Relaxed structures: Immm Na2PtO2(001) on P213 FeSi(110)

2 cells of Na2PtO2(001) on 1 of FeSi(110), with [010] along [001]; the film is strained by −0.8% and −3.1% in the plane and +1.6% along its normal. The learned potential PET-MAD placed the film on the substrate, for up to three pairs of terminations. DFT then relaxed up to 6 Å on each side of the interface, with the rest of the substrate held and the rest of the film rigid, and the same atoms of each slab alone.

The interface (32 Fe, 16 Na, 16 O, 8 Pt and 32 Si atoms), relaxed in r2SCAN+rVV10:
104
Lattice="4.3987 0 0 0 6.2207 0 0 0 57.6" pbc="T T F"
Si 2.655 6.091 7.218
Si 1.746 3.683 7.812
Fe 0.466 5.555 7.792
Fe 3.926 3.19 8.443
Fe 1.729 1.525 8.603
Si 3.979 1.023 9.128
Fe 2.7 5.338 9.351
Si 0.408 4.687 9.879
Si 2.605 3.083 10.251
Si 1.801 0.586 10.824
Fe 0.481 2.402 10.818
Fe 3.907 0.006 11.534
Fe 1.708 4.657 11.7
Fe 2.692 2.252 12.376
Si 3.994 4.094 12.38
Si 0.401 1.555 12.941
Si 2.601 0 13.361
Si 1.798 3.678 13.928
Fe 0.497 5.518 13.928
Fe 3.902 3.11 14.63
Fe 1.703 1.555 14.781
Si 3.997 0.988 15.483
Fe 2.696 5.368 15.483
Si 0.401 4.665 16.051
Si 2.601 3.11 16.471
Si 1.798 0.568 17.038
Fe 0.497 2.408 17.038
Fe 3.902 0 17.741
Fe 1.703 4.665 17.891
Fe 2.696 2.257 18.593
Si 3.997 4.098 18.593
Si 0.401 1.555 19.161
Si 2.601 0 19.581
Si 1.798 3.678 20.149
Fe 0.497 5.518 20.149
Fe 3.902 3.11 20.851
Fe 1.703 1.555 21.002
Si 3.997 0.988 21.704
Fe 2.696 5.368 21.704
Si 0.401 4.665 22.272
Si 2.601 3.11 22.692
Si 1.798 0.568 23.259
Fe 0.497 2.408 23.259
Fe 3.902 0 23.961
Fe 1.703 4.665 24.112
Fe 2.696 2.257 24.814
Si 3.997 4.098 24.814
Si 0.401 1.555 25.382
Si 2.601 0 25.802
Si 1.789 3.683 26.359
Fe 0.49 5.524 26.368
Fe 3.917 3.115 27.036
Fe 1.701 1.547 27.217
Fe 2.67 5.376 27.918
Si 3.999 0.967 27.965
Si 0.381 4.692 28.532
Si 2.593 3.122 28.784
Fe 0.491 2.422 29.476
Si 1.757 0.527 29.646
Fe 3.904 0.011 30.198
Fe 1.769 4.54 30.302
Fe 2.637 2.373 30.847
Si 4.025 4.162 31.164
Si 0.186 1.574 31.643
Na 2.322 0.04 32.721
Na 2.076 3.501 33.219
O 0.433 1.328 33.4
O 4.269 4.374 33.37
Pt 4.35 2.837 34.73
Pt 0.001 5.941 34.684
O 4.391 1.268 36.042
O 4.111 4.41 36.004
Na 2.169 1.28 36.31
Na 1.959 4.41 36.394
Na 4.262 2.829 37.765
Na 4.258 5.96 37.769
O 2.063 2.844 38.101
O 2.06 5.958 38.104
Pt 2.058 1.291 39.427
Pt 2.058 4.401 39.427
O 2.056 2.845 40.761
O 2.056 5.955 40.761
Na 4.256 2.846 41.105
Na 4.256 5.956 41.105
Na 2.058 1.29 42.499
Na 2.058 4.401 42.499
O 4.257 1.289 42.842
O 4.257 4.399 42.842
Pt 4.257 2.846 44.176
Pt 4.257 5.956 44.176
O 4.255 1.29 45.51
O 4.255 4.4 45.51
Na 2.057 1.29 45.88
Na 2.057 4.401 45.88
Na 4.255 2.843 47.239
Na 4.255 5.954 47.239
O 2.056 2.847 47.636
O 2.056 5.957 47.636
Pt 2.059 1.293 48.974
Pt 2.059 4.404 48.974
O 2.071 2.849 50.287
O 2.071 5.959 50.287
Na 4.269 2.845 50.496
Na 4.269 5.956 50.496

The strained slab of Immm Na2PtO2(001) alone (16 Na, 16 O and 8 Pt atoms), relaxed in r2SCAN+rVV10:
40
Lattice="4.3987 0 0 0 6.2207 0 0 0 30.72" pbc="T T F"
Na 2.034 1.294 6.692
Na 2.026 4.402 6.697
O 4.233 1.292 6.875
O 4.226 4.402 6.875
Pt 4.227 2.847 8.197
Pt 4.227 5.957 8.196
O 4.226 1.291 9.536
O 4.221 4.402 9.536
Na 2.026 1.293 9.927
Na 2.022 4.405 9.929
Na 4.223 2.845 11.282
Na 4.223 5.957 11.283
O 2.024 2.849 11.656
O 2.024 5.96 11.656
Pt 2.021 1.294 12.983
Pt 2.021 4.404 12.983
O 2.019 2.849 14.317
O 2.019 5.959 14.317
Na 4.219 2.849 14.66
Na 4.219 5.96 14.66
Na 2.021 1.294 16.055
Na 2.021 4.404 16.055
O 4.221 1.292 16.398
O 4.221 4.403 16.398
Pt 4.221 2.849 17.731
Pt 4.221 5.96 17.731
O 4.219 1.293 19.065
O 4.219 4.404 19.065
Na 2.02 1.294 19.435
Na 2.02 4.404 19.435
Na 4.219 2.847 20.794
Na 4.219 5.957 20.794
O 2.019 2.85 21.191
O 2.019 5.961 21.191
Pt 2.022 1.297 22.529
Pt 2.022 4.407 22.529
O 2.034 2.852 23.843
O 2.034 5.963 23.843
Na 4.233 2.849 24.052
Na 4.233 5.959 24.052
